Relaxed structures: Co3Cr on amorphous ZrO2

The learned potential PET-MAD made the oxide and the electrode by melting and quenching. DFT then relaxed the atoms toward forces of 0.1 eV/Å.

A periodic stack of oxide and electrode (Co80Cr27O84Zr42), relaxed in r2SCAN:
233
Lattice="10.5 0 0 0 10.5 0 0 0 24.9229" pbc="T T T"
Zr 3.018 2.398 0.044
Zr 0.841 5.781 0.181
O 7.726 7.449 0.56
Zr 9.098 9.161 0.681
Zr 9.796 2.134 0.773
Zr 6.422 0.934 0.852
O 0.257 4.036 0.978
O 0.016 7.572 0.999
O 4.782 7.944 0.96
O 4.917 2.614 1.122
O 3.35 0.401 1.202
O 10.412 0.173 1.307
O 7.679 2.646 1.306
Zr 6.465 4.261 1.619
O 4.678 5.471 1.602
O 7.285 9.699 1.645
O 2.337 8.685 1.839
O 2.252 2.473 1.99
O 1.853 5.886 2.066
Zr 6.759 7.82 2.226
Zr 1.689 0.119 2.358
Zr 3.537 7.061 2.424
O 7.369 5.796 2.672
O 5.6 0.791 2.845
O 10.102 2.427 2.803
Zr 1.088 3.983 2.957
Zr 0.575 7.482 2.972
O 8.796 8.022 3.035
Zr 4.12 2.305 3.088
O 10.251 5.569 3.36
O 5.802 3.598 3.471
O 5.163 7.444 3.505
O 0.51 9.492 3.602
O 8.253 0.634 3.811
O 2.986 3.962 3.912
O 2.717 0.868 3.954
O 2.415 7.437 4.135
Zr 8.626 6.131 4.397
Zr 9.163 9.484 4.621
Zr 6.355 0.467 4.715
Zr 9.339 2.322 4.681
O 7.023 8.916 4.793
O 0.656 3.326 4.89
O 8.489 4.201 5.034
O 10.278 7.518 5.032
O 4.8 1.935 5.154
O 6.642 5.968 5.342
O 4.662 9.688 5.409
Zr 6.201 3.894 5.452
Zr 5.37 7.63 5.52
O 10.019 0.669 5.664
O 7.357 2.081 5.688
Zr 3.299 0.655 5.879
Zr 2.413 3.972 5.892
O 1.518 5.694 6.099
Zr 1.829 7.68 6.074
O 4.409 4.482 6.167
O 1.841 9.769 6.455
O 3.785 7.468 6.742
O 2.357 2.172 6.817
Co 9.493 7.69 6.782
Co 8.307 0.694 6.897
Cr 7.283 9.022 6.872
Co 7.494 6.56 7.046
Co 8.983 4.477 7.073
Cr 0.047 10.187 7.212
Co 4.78 9.487 7.482
Co 7.33 2.757 7.695
Co 0.826 5.745 7.837
Co 5.986 0.823 7.925
Co 4.649 4.1 8.018
Co 9.644 2.221 8.156
Co 5.228 6.992 8.283
Cr 2.301 9.956 8.396
Cr 1.583 1.99 8.568
Co 0.544 7.967 8.636
Cr 7.066 4.936 8.727
Co 9.3 6.37 8.705
Cr 8.875 9.047 8.716
Co 2.344 4.48 9.008
Co 2.654 6.873 9.19
Cr 8.048 0.861 9.273
Cr 10.228 4.154 9.277
Co 6.388 9.377 9.253
Co 7.358 7.305 9.417
Co 4.342 0.553 9.595
Cr 5.822 2.729 9.636
Co 4.04 8.712 9.611
Co 0.11 10.317 9.616
Cr 4.506 5.269 10.012
Co 3.553 2.794 10.209
Co 8.156 3.222 10.285
Co 1.664 8.756 10.449
Co 10.043 1.776 10.527
Co 0.771 6.08 10.51
Co 5.486 7.402 10.733
Co 2.078 0.861 10.82
Co 1.275 3.19 10.794
Co 8.787 5.686 10.826
Co 9.693 7.944 10.784
Co 6.621 5.312 11.104
Co 8.398 9.912 11.102
Co 6.737 1.435 11.318
Co 5.917 9.782 11.415
Cr 2.79 4.906 11.473
Co 3.209 7.273 11.47
Cr 3.543 9.62 11.709
Co 9.956 3.92 11.849
Co 4.446 1.286 11.878
Co 7.52 7.736 11.86
Co 0.223 10.13 11.954
Co 5.098 3.578 12.078
Co 8.755 1.734 12.405
Co 4.821 5.809 12.497
Cr 1.005 7.806 12.462
Cr 2.709 2.757 12.611
Cr 7.613 3.822 12.715
Co 0.649 1.718 12.797
Co 9.425 6.035 13.025
Co 5.376 8.063 12.969
Co 7.465 10.42 13.223
Co 2.615 0.445 13.279
Co 1.048 4.815 13.338
Cr 9.297 8.563 13.34
Co 6.128 1.936 13.526
Co 6.964 6.159 13.516
Co 2.549 6.486 13.564
Co 3.35 8.609 13.777
Co 3.45 4.447 13.978
Cr 5.126 10.343 13.96
Co 9.912 3.206 14.083
Co 9.574 0.467 14.227
Cr 1.055 9.483 14.214
Co 5.796 4.17 14.431
Cr 7.162 8.404 14.437
Cr 3.951 2.115 14.517
Co 0.495 7.113 14.647
Cr 4.656 6.448 14.694
Cr 7.906 2.201 14.946
Co 8.206 4.681 14.937
Co 1.181 1.24 15.18
Co 8.736 6.9 15.333
Cr 1.695 3.388 15.423
Co 10.412 5.123 15.449
Co 3.232 10.332 15.552
Co 7.25 10.424 15.663
Co 2.234 5.692 15.79
Cr 2.448 7.958 15.808
Co 5.049 8.504 15.76
Co 9.586 8.976 15.832
Co 6.534 6.273 16.063
Cr 5.69 2.212 16.163
Co 4.172 4.275 16.185
Cr 9.557 0.718 16.517
Co 1.147 9.843 16.619
Cr 9.63 3.165 16.697
Co 7.016 4.141 16.699
Co 3.146 1.825 16.812
Co 5.19 0.008 16.862
Co 7.442 8.394 16.889
Co 4.208 6.619 16.962
Co 0.233 7.153 16.976
Co 8.844 5.566 17.257
Co 7.687 1.585 17.402
Co 0.954 4.549 17.447
Co 3.441 8.968 17.543
Co 0.97 1.715 17.594
O 6.337 2.981 18.055
O 4.323 5.263 18.399
O 5.516 0.483 18.664
O 3.197 2.127 18.799
Zr 6.278 6.42 18.82
O 6.899 8.35 18.763
O 0.87 7.494 18.893
O 8.254 5.766 19.144
Zr 0.663 9.599 19.079
O 1.477 5.053 19.204
Zr 2.888 6.715 19.223
O 8.092 1.49 19.287
Zr 4.742 3.422 19.31
O 2.821 8.977 19.398
O 0.909 1.092 19.486
Zr 3.751 0.26 19.614
Zr 8.027 3.506 19.555
Zr 7.138 10.207 19.638
Zr 10.163 6.096 19.712
O 9.217 9.413 19.659
Zr 1.451 3.034 19.997
O 4.817 7.117 20.089
O 6.275 4.581 20.208
O 9.935 4.133 20.399
O 3.214 3.917 20.596
O 5.414 2.288 20.948
O 5.236 9.961 20.975
O 2.946 0.951 21.325
O 2.519 6.53 21.251
O 0.94 9.267 21.356
O 10.037 7.061 21.499
O 8.026 2.982 21.574
O 7.618 10.495 21.616
O 7.389 7.958 21.677
Zr 9.263 9.098 21.68
Zr 5.304 8.014 21.783
O 1.139 3.093 22.027
O 7.754 5.244 22.349
O 9.95 0.465 22.43
Zr 6.111 3.931 22.408
Zr 4.839 0.998 22.543
Zr 2.747 4.537 22.45
O 4.625 5.441 22.518
Zr 9.665 4.41 22.586
Zr 1.654 7.729 22.574
Zr 1.427 0.584 22.729
O 3.621 8.667 22.709
Zr 8.246 1.435 22.868
O 1.015 5.569 23.016
O 4.059 2.949 23.098
O 6.391 2.089 23.507
Zr 7.858 6.899 23.533
O 5.849 7.345 23.625
O 9.148 8.575 23.674
O 3.249 0.709 23.751
O 9.296 2.954 23.839
O 1.497 9.407 23.924
O 9.43 5.702 24.192
O 5.443 10.334 24.317
O 2.644 7.065 24.448
O 1.103 1.789 24.476
O 6.244 4.768 24.515
O 2.786 4.49 24.606
Zr 4.573 6.065 24.58
O 8.362 0.602 24.789
Zr 3.47 9.3 24.808

A periodic stack of oxide and electrode (Co80Cr27O84Zr42), relaxed in r2SCAN:
233
Lattice="10.5 0 0 0 10.5 0 0 0 25.3098" pbc="T T T"
Zr 7.083 5.202 0.25
Zr 7.236 0.821 0.344
Zr 2.216 3.197 0.391
O 5.957 9.506 0.363
O 3.22 1.407 0.498
Zr 9.533 3.207 0.792
O 0.779 4.633 0.989
Zr 9.434 8.865 1.006
O 3.171 6.446 1.275
O 7.639 3.129 1.396
O 0.383 7.199 1.412
O 0.568 2.105 1.484
Zr 2.218 8.384 1.605
O 8.989 5.136 1.787
O 0.647 9.71 1.823
O 8.691 0.291 1.911
O 5.946 1.213 1.903
O 3.558 3.539 2.031
O 3.742 9.816 2.006
O 6.171 5.153 2.102
Zr 4.02 1.539 2.422
O 8.381 7.944 2.367
Zr 4.235 5.468 2.735
Zr 0.402 5.704 2.875
Zr 0.092 0.794 2.95
O 2.14 1.173 3.289
Zr 7.772 4.288 3.306
O 6.332 9.574 3.375
O 2.558 8.029 3.533
Zr 7.157 0.919 3.726
O 9.032 2.188 3.667
O 2.224 5.341 3.733
O 5.068 7.153 3.686
O 6.403 2.917 3.864
Zr 4.39 9.14 3.937
Zr 7.59 8.189 4.109
O 4.463 0.72 4.245
O 9.786 4.616 4.176
O 10.483 7.179 4.27
O 8.613 9.964 4.511
O 7.43 6.063 4.575
O 4.672 4.788 4.708
O 0.413 0.586 5.044
O 1.406 3 5.193
Zr 2.54 1.135 5.311
Zr 1.713 7.603 5.364
Zr 9.941 2.65 5.508
O 2.955 9.496 5.488
Zr 2.732 4.474 5.635
O 6.758 1.195 5.713
Zr 5.428 6.477 5.748
O 5.817 8.472 5.687
O 3.902 2.711 5.779
O 8.178 3.847 5.837
Zr 9.289 5.885 5.843
Zr 6.025 3.099 5.9
O 0.893 5.73 6.101
O 3.366 6.571 6.075
O 8.618 7.859 6.058
Zr 9.536 9.858 6.344
O 0.66 8.681 6.731
O 9.216 1.296 6.765
O 6.064 4.944 6.953
Co 3.888 10.132 7.065
Co 6.331 0.757 7.626
Co 5.978 9.007 7.613
Co 4.173 2.168 7.662
Co 8.888 3.755 7.731
Co 0.665 4.805 7.754
Co 7.91 7.629 7.84
Co 3.22 6.266 8.102
Cr 1.759 9.25 8.223
Co 2.185 1.233 8.339
Co 2.608 3.772 8.403
Co 4.814 4.608 8.441
Co 8.589 1.51 8.538
Co 7.221 5.373 8.579
Co 0.388 2.637 8.725
Co 6.75 3.031 8.71
Co 3.947 8.55 8.784
Co 10.107 7.997 8.911
Co 8.175 9.703 8.949
Co 9.412 5.661 9.002
Cr 4.498 0.391 9.2
Cr 5.688 7.093 9.224
Co 1.394 6.428 9.409
Cr 0.159 0.208 9.478
Co 6.718 1.143 9.994
Co 4.757 2.783 9.965
Co 7.958 7.435 10.145
Co 0.773 4.367 10.232
Cr 8.872 3.229 10.31
Co 2.519 2.484 10.436
Co 3.105 4.71 10.427
Cr 6.27 9.323 10.385
Co 2.466 0.253 10.54
Co 3.599 6.905 10.456
Co 5.462 4.987 10.697
Cr 1.571 8.487 10.659
Co 9.569 8.964 10.941
Co 8.764 0.6 10.991
Co 10.038 6.522 11.023
Co 4.058 9.108 10.996
Co 7.73 5.31 11.057
Co 0.4 2.065 11.268
Cr 6.772 3.066 11.493
Co 4.693 0.936 11.552
Co 5.896 7.186 11.778
Co 0.682 10.424 12.035
Co 1.535 6.146 12.052
Cr 10.113 4.25 12.283
Co 6.871 0.64 12.384
Co 3.821 5.682 12.421
Cr 7.734 8.847 12.38
Cr 4.374 3.298 12.546
Co 1.99 3.936 12.563
Co 2.561 1.717 12.711
Co 3.068 7.827 12.684
Co 8.76 2.194 12.784
Co 8.429 6.596 12.8
Co 0.254 8.034 12.815
Co 2.829 10.026 12.866
Cr 5.274 9.267 13.051
Cr 6.02 5.117 13.327
Co 9.373 10.379 13.319
Co 8.185 4.341 13.445
Cr 0.431 1.734 13.821
Co 6.431 2.552 13.76
Cr 4.802 0.709 14.07
Co 10.311 5.92 14.133
Cr 4.633 7.043 14.328
Co 6.797 7.688 14.252
Co 9.112 8.241 14.42
Co 3.458 4.867 14.495
Co 1.874 7.113 14.529
Cr 1.023 9.508 14.545
Cr 7.41 10.096 14.534
Co 2.588 0.978 14.935
Co 9.901 3.696 14.946
Co 8.682 1.604 15.051
Cr 1.845 3.348 15.099
Co 3.348 9.101 15.091
Co 4.381 2.835 15.244
Cr 8.002 6.047 15.402
Cr 7.449 3.611 15.543
Co 5.654 9.282 15.745
Co 6.36 1.387 15.791
Co 5.439 4.966 15.895
Co 9.762 10.009 15.935
Co 1.325 5.609 16.187
Co 10.058 7.254 16.229
Cr 0.355 1.647 16.326
Cr 3.584 6.63 16.343
Co 6.019 7.176 16.588
Co 7.888 8.618 16.561
Co 4.31 0.521 16.674
Co 9.653 4.973 16.839
Co 1.884 10.365 16.844
Cr 1.647 8.082 16.941
Co 7.968 0.504 17.038
Co 2.787 2.171 17.035
Cr 3.462 4.404 17.167
Co 8.86 2.783 17.34
Co 5.575 2.882 17.306
Co 4.009 8.665 17.347
Co 7.115 4.831 17.422
Co 0.979 3.706 17.531
Cr 8.276 6.709 18.094
Zr 10.085 9.304 18.447
Co 5.274 6.163 18.491
O 4.49 10.172 18.478
O 8.194 8.602 18.724
Cr 0.978 1.409 18.753
O 1.194 8.121 18.925
O 3.75 4.906 19.046
O 5.528 2.324 19.084
Zr 6.191 9.187 19.124
O 8.441 2.768 19.242
Zr 2.075 6.18 19.223
O 1.285 4.234 19.363
O 10.062 0.352 19.745
O 9.182 6.079 19.713
Zr 2.853 9.477 19.653
Zr 9.792 4.146 19.828
Zr 3.845 2.957 19.898
O 6.107 7.312 19.986
O 2.557 1.191 20.137
O 3.384 7.454 20.139
O 7.07 0.172 20.3
Zr 6.908 2.774 20.555
O 4.737 9.475 20.84
O 5.519 4.231 20.966
O 1.361 6.075 21.219
O 9.558 8.367 21.421
O 1.585 9.604 21.424
Zr 8.932 10.361 21.445
O 8.315 4.275 21.488
O 5.155 1.974 21.603
O 0.234 3.356 21.562
Zr 8.444 6.535 21.584
Zr 4.784 7.467 21.678
O 2.94 3.18 21.85
Zr 1.795 1.057 22.076
O 7.832 1.719 22.101
Zr 5.791 0.149 22.21
O 6.773 6.966 22.547
Zr 0.96 7.826 22.522
O 10.274 0.927 22.553
Zr 1.648 4.54 22.563
O 4.198 5.675 22.644
O 7.451 9.555 22.62
O 9.917 6.158 22.84
O 2.956 7.757 22.778
Zr 4.873 3.721 22.902
Zr 9.268 2.862 22.988
O 3.231 0.521 23.238
O 5.094 8.915 23.324
O 0.856 3.126 24.028
O 1.603 6.005 24.033
O 5.77 1.031 24.143
O 6.367 4.013 24.131
Zr 6.874 8.301 24.276
O 3.388 4.156 24.392
O 0.144 8.198 24.374
O 9.025 4.451 24.52
Zr 3.603 6.611 24.469
O 8.801 1.874 24.733
O 8.308 9.678 24.924
Zr 10.25 6.152 24.952
O 5.615 6.601 25.024
Zr 4.188 10.245 24.964
O 8.289 6.96 25.148
O 3.058 8.556 25.116

A periodic stack of oxide and electrode (Co80Cr27O84Zr42), relaxed in r2SCAN:
233
Lattice="10.5 0 0 0 10.5 0 0 0 25.198" pbc="T T T"
O 5.47 5.445 0.04
Zr 7.391 9.577 0.021
Zr 4.371 0.747 0.066
Zr 7.422 2.235 0.228
O 9.207 3.525 0.199
Zr 3.629 4.333 0.159
O 1.388 8.4 0.438
O 0.593 1.034 0.685
O 8.59 0.697 0.781
O 9.354 8.914 0.812
O 2.862 10.428 0.947
O 2.667 5.946 0.958
O 6.169 0.451 1.111
O 7.785 6.034 1.194
Zr 5.71 6.973 1.318
O 1.037 3.562 1.602
O 10.474 6.032 1.634
O 4.353 8.399 1.713
O 7.007 8.536 1.911
Zr 2.199 1.818 2.007
O 7.262 3.232 2.002
O 3.708 3.881 2.231
Zr 9.438 4.095 2.219
Zr 2.302 8.819 2.216
Zr 9.817 0.176 2.349
O 4.226 1.403 2.302
Zr 8.948 7.369 2.317
Zr 2.027 5.143 2.824
Zr 5.383 9.967 2.832
O 1.367 0.17 2.975
Zr 5.516 2.86 2.965
O 0.045 8.652 3.013
O 9.762 2.2 3.079
O 5.639 6.195 3.106
O 8.456 5.384 3.418
O 2.3 7.098 3.383
O 3.606 9.761 3.727
O 6.244 1.088 3.83
O 8.714 10.299 3.941
O 0.285 4.561 3.954
O 2.09 2.388 4.107
O 8.546 7.588 4.364
O 6.145 9.031 4.484
O 2.883 5.044 4.727
Zr 6.319 7.031 4.732
O 5.479 3.584 4.765
Zr 2.464 0.402 4.948
Zr 0.084 2.608 4.991
Zr 10.193 9.013 5.063
Zr 9.356 5.672 5.205
Zr 7.198 0.06 5.382
O 0.381 0.638 5.408
O 1.836 8.97 5.388
O 0.363 7.001 5.455
Zr 2.576 6.964 5.502
O 8.996 3.722 5.716
O 4.607 7.129 5.728
O 3.901 1.531 5.812
Zr 3.411 3.511 5.947
O 7.322 5.768 5.991
O 7.503 1.785 6.293
Zr 6.886 3.726 6.336
O 8.621 9.395 6.262
O 1.315 3.406 6.456
O 4.958 4.37 7.03
Co 2.429 9.192 7.208
Co 0.18 7.143 7.431
Co 4.247 0.65 7.472
Co 4.587 7.875 7.539
Co 1.474 5.021 7.699
Co 7.616 6.071 7.917
Cr 8.91 9.508 8.046
Co 5.971 9.547 8.14
Cr 7.637 1.42 8.194
Co 3.736 5.369 8.195
Co 0.571 2.932 8.254
Cr 1.886 0.836 8.404
Co 5.19 2.997 8.434
Co 2.38 7.205 8.415
Co 9.525 4.992 8.609
Co 0.75 9.107 8.8
Co 3.035 3.303 9.128
Co 7.361 3.795 9.117
Cr 9.054 7.645 9.237
Co 3.572 9.532 9.172
Co 6.55 7.645 9.329
Co 9.933 0.788 9.416
Cr 5.615 0.899 9.399
Cr 0.519 6.43 9.678
Co 9.364 3.018 9.903
Cr 5.536 5.261 9.896
Co 7.592 9.925 9.911
Cr 4.271 7.437 9.95
Cr 1.123 4.415 10.091
Cr 3.558 1.2 10.43
Co 1.161 2.17 10.386
Co 7.822 5.896 10.39
Co 3.095 5.611 10.59
Co 1.872 8.031 10.61
Co 7.62 1.638 10.65
Co 5.467 2.855 10.761
Co 5.446 9.276 10.801
Co 1.364 10.394 10.763
Cr 9.794 9.382 10.948
Co 9.738 4.84 11.401
Co 7.738 8.087 11.387
Co 3.206 3.483 11.513
Cr 7.488 3.878 11.608
Co 9.792 7.137 11.651
Co 3.226 9.616 11.82
Co 5.644 0.679 11.917
Co 5.717 7.191 11.914
Cr 9.853 1.58 11.973
Co 1.354 5.976 12.068
Co 7.798 10.261 12.264
Cr 5.449 4.985 12.444
Co 3.343 7.309 12.392
Co 2.054 1.513 12.459
Co 1.016 3.657 12.537
Co 7.995 5.963 12.823
Co 1.095 8.236 12.769
Co 4.887 2.712 13.014
Cr 7.353 1.98 13.093
Co 3.106 5.079 13.281
Co 4.889 9.024 13.322
Co 9.316 3.691 13.416
Co 9.39 8.911 13.392
Co 0.786 10.38 13.389
Cr 3.913 0.634 13.588
Cr 7.06 8.356 13.615
Co 10.195 6.204 13.74
Co 2.804 2.999 14.074
Cr 6.938 3.808 14.211
Co 6.307 0.109 14.284
Co 0.526 2.103 14.313
Cr 8.909 0.842 14.373
Cr 4.512 6.915 14.384
Co 1.894 6.702 14.503
Cr 2.69 9.056 14.609
Co 6.693 6.16 14.71
Co 4.787 4.381 14.915
Cr 0.761 4.379 15.054
Co 8.667 7.428 15.066
Co 0.362 8.375 15.134
Co 8.75 5.069 15.228
Co 4.756 2.095 15.294
Co 2.404 1.016 15.451
Co 8.129 9.597 15.514
Co 9.011 2.792 15.711
Cr 0.184 0.114 15.771
Co 6.161 8.258 15.919
Cr 4.489 10.113 15.875
Co 3.139 5.51 16.014
Cr 6.8 1.504 16.235
Co 2.703 3.222 16.345
Co 10.338 6.368 16.33
Co 6.966 4.201 16.505
Co 5.397 6.029 16.623
Co 3.912 7.873 16.598
Co 1.76 7.373 16.911
Co 2.11 9.692 17.029
Co 9.564 8.641 17.123
Cr 0.568 2.227 17.167
Co 4.841 3.672 17.181
Cr 7.811 6.564 17.162
Co 8.923 0.694 17.252
Co 3.851 1.405 17.332
Co 9.539 4.515 17.43
Co 1.368 4.839 17.424
Co 7.134 9.676 17.549
Co 8.027 2.74 17.909
Co 5.822 7.674 18.306
O 1.852 6.333 18.624
O 9.874 1.887 18.737
Zr 3.789 5.937 18.84
O 1.956 9.71 18.922
O 4.389 4.049 18.985
O 4.252 1.027 19.125
O 9.809 8.382 19.073
Zr 3.985 9.529 19.056
Zr 0.07 10.344 19.205
O 6.22 9.508 19.262
O 7.226 3.299 19.467
O 9.421 4.731 19.452
Zr 0.135 6.523 19.649
Zr 5.375 2.57 19.847
O 4.491 7.639 19.848
O 6.754 6.461 19.931
Zr 7.865 8.504 19.917
Zr 0.114 3.087 20.371
O 1.073 1.236 20.476
Zr 7.798 4.801 20.747
O 8.952 10.253 20.738
O 1.009 4.86 20.824
O 1.301 7.797 20.81
O 3.698 5.62 21.027
O 9.068 6.899 21.06
O 3.574 9.929 21.241
O 3.812 2.672 21.323
O 5.957 4.135 21.398
O 6.317 1.321 21.462
O 8.983 2.934 21.489
Zr 5.375 6.575 21.566
O 6.901 8.597 21.805
Zr 2.546 1.209 21.856
Zr 8.394 1.022 22.228
Zr 2.398 4.699 22.321
Zr 2.25 8.345 22.334
O 1.374 2.817 22.536
Zr 5.346 9.834 22.459
O 7.211 5.962 22.567
O 4.379 7.964 22.585
Zr 5.46 2.789 22.924
Zr 8.709 7.626 22.936
O 4.239 1.044 23.222
O 1.723 10.24 23.165
O 2.265 6.543 23.265
O 4.097 4.241 23.375
O 0.253 8.097 23.406
O 8.755 9.644 23.502
O 9.939 1.346 23.566
O 7.254 3.478 23.736
O 6.979 0.867 23.798
O 9.481 6.023 24.054
O 1.52 4.551 24.34
O 5.328 9.514 24.421
Zr 7.593 5.352 24.537
O 7.273 7.615 24.49
Zr 0.122 9.93 24.466
Zr 0.579 2.744 24.638
Zr 0.895 6.548 24.89
O 2.728 2.382 25.189
O 5.303 2.671 25.168

A periodic stack of oxide and electrode (Co80Cr27O84Zr42), relaxed in r2SCAN:
233
Lattice="10.5 0 0 0 10.5 0 0 0 24.9509" pbc="T T T"
O 8.336 0.402 0.033
O 6.229 4.178 0.189
Zr 7.942 5.535 0.239
O 2.437 6.113 0.161
Zr 7 2.121 0.348
O 8.735 3.486 0.377
Zr 4.241 9.714 0.435
Zr 4.632 6.046 0.614
O 0.092 1.624 0.934
O 8.702 7.547 0.943
O 10.497 9.441 1.194
O 0.6 4.141 1.351
O 2.782 10.438 1.444
O 4.09 7.86 1.467
O 5.462 1.522 1.689
O 3.713 4.46 1.755
O 6.207 9.326 1.774
O 0.698 7.073 1.871
O 7.916 1.982 2.214
O 8.457 5.169 2.245
Zr 1.883 5.462 2.167
O 5.913 6.137 2.224
Zr 1.09 0.417 2.274
Zr 9.465 3.323 2.455
Zr 4.362 2.822 2.821
Zr 9.521 8.139 2.8
Zr 6.847 0.423 3.072
O 2.542 1.858 3.1
Zr 5.271 7.914 3.112
O 8.693 9.978 3.162
O 10.474 1.793 3.558
O 6.057 3.667 3.621
O 7.699 7.479 3.615
O 3.094 6.468 3.67
O 0.754 4.426 3.78
Zr 7.196 5.378 3.862
O 0.653 9.549 3.851
O 3.65 8.994 4.122
O 5.198 1.333 4.301
O 10.458 7.1 4.389
O 6.173 9.406 4.423
O 8.714 4.003 4.468
O 3.433 3.746 4.603
Zr 1.582 2.725 4.666
Zr 1.908 7.971 4.7
O 7.904 1.303 4.759
O 5.558 6.682 4.827
Zr 9.62 0.271 4.947
Zr 10.147 5.354 5.364
Zr 6.512 2.552 5.474
Zr 3.968 5.467 5.459
Zr 4.501 10.194 5.554
O 8.199 6.147 5.719
Zr 7.168 7.96 5.693
O 0.724 1.213 5.832
O 1.99 6.154 5.82
O 8.715 9.214 5.832
O 5.826 4.413 6.018
O 0.851 3.806 6.393
O 5.99 0.896 6.71
Co 2.31 0.767 6.811
O 5.498 8.792 6.837
Co 2.32 9.066 7.067
Co 10.415 2.244 7.364
Co 4.43 1.829 7.512
Co 2.383 6.797 7.578
Cr 2.225 3.078 7.721
Co 8.489 6.197 7.686
Co 8.848 9.166 7.757
Cr 6.056 4.219 7.903
Co 0.449 5.022 7.897
Co 0.484 9.925 7.99
Co 7.089 1.717 8.238
Cr 5.74 10.153 8.23
Co 4.935 6.321 8.287
Co 0.004 7.512 8.283
Co 6.66 7.819 8.33
Co 4.117 8.42 8.337
Cr 8.69 3.566 8.633
Co 3.188 4.918 8.595
Co 9.221 0.978 8.764
Cr 3.252 0.343 8.987
Co 1.06 1.313 9.164
Co 3.998 2.827 9.491
Cr 1.869 8.54 9.479
Co 1.432 6.131 9.735
Co 8.519 7.728 9.657
Cr 7.559 9.943 9.658
Cr 7.22 5.589 9.757
Cr 9.663 5.614 9.758
Co 0.657 3.629 9.855
Co 5.54 1.123 10.059
Co 6.483 3.196 10.098
Co 10.06 9.668 10.124
Co 4.976 4.884 10.166
Cr 3.729 6.839 10.379
Co 8.048 1.755 10.628
Co 6.213 7.759 10.647
Co 4.093 9.249 10.62
Co 2.67 4.475 10.875
Co 2.26 2.246 11.014
Co 10.415 7.498 11.038
Co 1.82 10.32 10.998
Co 9.116 3.85 11.167
Cr 10.433 1.479 11.275
Co 6.2 9.911 11.569
Co 3.92 0.835 11.681
Co 4.574 3.188 11.732
Co 0.756 5.388 11.897
Cr 8.137 6.244 11.876
Co 1.999 7.628 11.92
Co 8.447 8.585 11.886
Co 5.688 5.881 12.143
Co 6.974 3.923 12.209
Cr 8.527 0.247 12.286
Co 6.262 1.599 12.386
Co 0.223 9.522 12.473
Co 4.351 7.846 12.578
Co 0.421 3.16 12.831
Co 3.34 5.66 12.753
Co 2.796 9.517 13.028
Co 1.856 1.111 13.114
Co 8.557 2.469 13.175
Co 2.663 3.464 13.181
Co 6.525 8.172 13.16
Co 9.44 4.883 13.323
Co 10.463 7.227 13.419
Co 4.996 10.157 13.471
Co 4.229 1.798 13.807
Cr 4.99 4.067 13.911
Cr 7.336 0.057 14.087
Cr 10.204 0.991 14.212
Co 1.18 5.048 14.244
Co 7.339 4.913 14.296
Co 8.14 7.035 14.268
Cr 2.408 7.238 14.448
Cr 9.158 9.153 14.389
Cr 5.207 6.44 14.498
Cr 6.561 2.603 14.599
Co 1.146 9.519 14.66
Co 4.304 8.656 14.942
Co 1.739 2.475 15.101
Co 9.849 3.37 15.132
Co 3.242 4.9 15.32
Cr 3.105 0.296 15.432
Co 6.533 8.382 15.502
Co 5.498 0.554 15.579
Cr 9.789 5.882 15.599
Co 8.361 1.565 15.808
Cr 4.182 2.585 16.15
Co 5.598 4.592 16.24
Co 0.301 8.104 16.243
Co 7.245 6.193 16.299
Co 8.023 3.944 16.434
Co 9.679 10.281 16.44
Co 2.572 8.582 16.527
Co 0.95 4.198 16.58
Co 1.796 6.321 16.636
Co 4.26 6.886 16.649
Co 8.591 8.091 16.648
Co 7.396 10.143 16.629
Cr 1.361 0.255 16.988
Co 6.5 2.264 17.017
Cr 4.914 9.4 17.269
Co 2.272 2.594 17.487
Co 3.449 4.753 17.617
Cr 9.606 2.367 17.775
Cr 9.63 5.844 17.868
O 4.962 7.634 18.286
O 0.69 2.435 18.826
Zr 6.939 7.611 18.812
O 3.339 1.769 18.934
O 6.159 2.296 18.904
O 1.566 10.378 18.851
Zr 7.2 0.479 19.04
Zr 0.841 8.235 18.963
O 5.312 10.131 19.01
O 5.335 4.871 19.075
O 8.053 6.003 19.056
Zr 7.313 4.145 19.162
O 0.412 6.263 19.307
O 8.967 1.551 19.61
O 2.888 4.737 19.567
O 2.715 8.247 19.721
Zr 4.025 6.547 19.764
O 7.745 9.088 19.791
Zr 3.516 10.387 19.831
Zr 4.419 3.144 19.934
Zr 0.908 4.241 19.877
Zr 0.505 0.897 20.334
O 10.317 9.313 20.327
O 9.068 4.077 20.513
O 5.893 6.925 20.648
O 1.5 2.543 21.125
O 6.53 3.455 21.054
O 7.15 0.57 21.217
O 4.343 1.392 21.19
O 2.078 0.018 21.426
Zr 8.386 2.312 21.65
O 8.902 7.252 21.552
Zr 8.682 9.216 21.619
O 4.568 9.297 21.576
O 0.899 5.081 21.733
O 3.539 6.894 21.734
O 3.903 3.922 21.814
O 9.658 0.597 22.133
Zr 9.35 5.471 22.159
Zr 5.576 0.411 22.587
Zr 5.511 7.416 22.59
Zr 2.652 8.867 22.577
Zr 2.833 2.027 22.732
O 6.877 8.983 22.825
O 9.603 3.32 22.872
Zr 5.73 3.9 22.956
O 7.467 5.22 23.027
Zr 2.509 5.549 22.996
O 1.349 7.247 23.001
O 7.129 2.19 23.241
O 4.653 5.595 23.545
O 3.556 0.12 23.563
O 1.094 1.528 23.654
O 4.739 2.283 23.672
O 9.328 8.82 23.721
O 2.174 3.732 23.839
O 4.108 8.183 23.931
O 1.376 9.348 24.13
O 9.842 5.785 24.21
Zr 10.29 0.144 24.313
Zr 0.286 3.244 24.488
O 5.959 0.036 24.563
O 6.441 7.104 24.638
Zr 0.381 7.626 24.831
Zr 7.512 9.005 24.864
